Relaxed structures: Pm-3m BaMoO3(100) on Pm-3m KMgF3(100)

1 cell of BaMoO3(100) on 1 of KMgF3(100), with [001] along [010]; the film is strained by −2.0% and −2.0% in the plane and +1.7% along its normal. The learned potential PET-MAD placed the film on the substrate, for up to three pairs of terminations. DFT then relaxed up to 6 Å on each side of the interface, with the rest of the substrate held and the rest of the film rigid, and the same atoms of each slab alone.

The interface (3 Ba, 15 F, 5 K, 5 Mg, 3 Mo and 9 O atoms), relaxed in r2SCAN+rVV10:
40
Lattice="3.95 0 0 0 3.95 0 0 0 43.2" pbc="T T F"
F 1.971 1.975 6.538
K 3.949 3.949 6.613
F 1.974 0 8.533
Mg 1.972 1.975 8.517
F 3.948 1.975 8.532
F 1.973 1.975 10.51
K 3.947 3.946 10.521
F 1.975 0 12.496
F 0 1.975 12.496
Mg 1.975 1.975 12.496
K 0 0 14.471
F 1.975 1.975 14.471
F 1.975 0 16.446
F 0 1.975 16.446
Mg 1.975 1.975 16.446
K 0 0 18.421
F 1.975 1.975 18.421
F 1.975 0 20.4
F 0 1.975 20.4
Mg 1.975 1.975 20.407
K 0 0 22.356
F 1.975 1.975 22.391
F 1.975 0 24.33
F 0 1.975 24.33
Mg 1.975 1.975 24.408
O 1.975 1.975 26.425
Ba 0 0 26.471
O 1.975 0 28.515
O 0 1.975 28.515
Mo 1.975 1.975 28.508
Ba 0 0 30.571
O 1.975 1.975 30.63
Mo 1.975 1.975 32.649
O 0.001 1.975 32.669
O 1.978 3.949 32.67
O 1.976 1.972 34.721
Ba 3.948 3.949 34.76
Mo 1.975 1.978 36.676
O 3.95 1.975 36.761
O 1.977 3.948 36.763

The strained slab of Pm-3m BaMoO3(100) alone (3 Ba, 3 Mo and 9 O atoms), relaxed in r2SCAN+rVV10:
15
Lattice="3.95 0 0 0 3.95 0 0 0 24" pbc="T T F"
Ba 3.95 0.006 6.835
O 1.975 1.981 6.798
Mo 1.975 1.981 8.847
O 1.975 0.006 8.86
O 3.949 1.981 8.86
Ba 0 0.006 10.933
O 1.974 1.981 10.989
O 1.977 0.005 13.025
O 0 1.98 13.025
Mo 1.974 1.981 13.005
Ba 3.947 0.004 15.115
O 1.976 1.978 15.076
Mo 1.975 1.983 17.031
O 1.976 0.004 17.118
O 3.949 1.98 17.117

The interface (3 Ba, 15 F, 5 K, 5 Mg, 3 Mo and 9 O atoms), relaxed in r2SCAN+rVV10:
40
Lattice="3.95 0 0 0 3.95 0 0 0 44.8" pbc="T T F"
F 3.947 1.976 7.275
F 1.966 3.95 7.275
Mg 1.971 1.976 7.384
F 1.974 1.975 9.323
K 3.947 3.949 9.268
F 1.971 0.001 11.297
Mg 1.976 1.976 11.304
F 3.948 1.975 11.296
K 0 0 13.285
F 1.975 1.975 13.285
F 1.975 0 15.26
F 0 1.975 15.26
Mg 1.975 1.975 15.26
K 0 0 17.235
F 1.975 1.975 17.235
F 1.975 0 19.21
F 0 1.975 19.21
Mg 1.975 1.975 19.21
K 0 0 21.2
F 1.975 1.975 21.196
F 1.974 0 23.186
Mg 1.974 1.975 23.172
F 3.949 1.975 23.186
K 3.949 0 25.203
F 1.974 1.975 25.165
O 1.974 0 27.281
Mo 1.974 1.975 27.322
O 3.949 1.975 27.281
Ba 3.949 0 29.277
O 1.974 1.976 29.362
O 1.974 0.001 31.405
Mo 1.974 1.976 31.404
O 3.949 1.976 31.404
O 1.975 1.978 33.449
Ba 3.947 3.949 33.458
O 0 1.975 35.534
Mo 1.975 1.975 35.515
O 1.977 3.949 35.535
Ba 0.001 0 37.514
O 1.975 1.974 37.564

The strained slab of Pm-3m BaMoO3(100) alone (3 Ba, 3 Mo and 9 O atoms), relaxed in r2SCAN+rVV10:
15
Lattice="3.95 0 0 0 3.95 0 0 0 24" pbc="T T F"
O 3.948 1.975 6.848
O 1.973 3.949 6.848
Mo 1.973 1.975 6.924
Ba 3.948 0 8.802
O 1.973 1.975 8.912
O 1.973 0 10.961
Mo 1.973 1.975 10.97
O 3.948 1.975 10.961
O 1.974 1.977 13.004
Ba 3.946 3.948 13.013
O 0 1.974 15.088
Mo 1.974 1.974 15.07
O 1.977 3.948 15.089
O 1.974 1.973 17.118
Ba 0.001 3.949 17.069

The interface (3 Ba, 15 F, 5 K, 5 Mg, 3 Mo and 9 O atoms), relaxed in r2SCAN+rVV10:
40
Lattice="3.95 0 0 0 3.95 0 0 0 44.8" pbc="T T F"
F 1.971 1.975 7.226
K 3.949 3.949 7.301
F 1.974 0 9.222
Mg 1.972 1.975 9.205
F 3.948 1.975 9.22
F 1.973 1.975 11.198
K 3.947 3.946 11.209
F 1.975 0 13.184
F 0 1.975 13.184
Mg 1.975 1.975 13.184
K 0 0 15.159
F 1.975 1.975 15.159
F 1.975 0 17.134
F 0 1.975 17.134
Mg 1.975 1.975 17.134
K 0 0 19.109
F 1.975 1.975 19.109
F 1.975 0 21.092
F 0 1.975 21.102
Mg 1.975 1.975 21.095
K 3.949 0 23.09
F 1.974 1.976 23.084
F 1.974 0.001 24.928
Mg 1.974 1.976 25.065
F 3.949 1.976 25.19
O 1.974 1.976 27.269
O 3.949 0.001 27.365
Mo 3.949 1.976 27.377
Ba 1.973 0.001 29.291
O 3.948 1.976 29.403
O 3.948 0.001 31.446
O 1.973 1.976 31.438
Mo 3.948 1.976 31.444
O 3.949 1.978 33.487
Ba 1.971 3.949 33.496
O 1.975 1.975 35.572
Mo 3.949 1.975 35.553
O 0.002 3.949 35.572
Ba 1.976 0 37.551
O 3.95 1.974 37.601
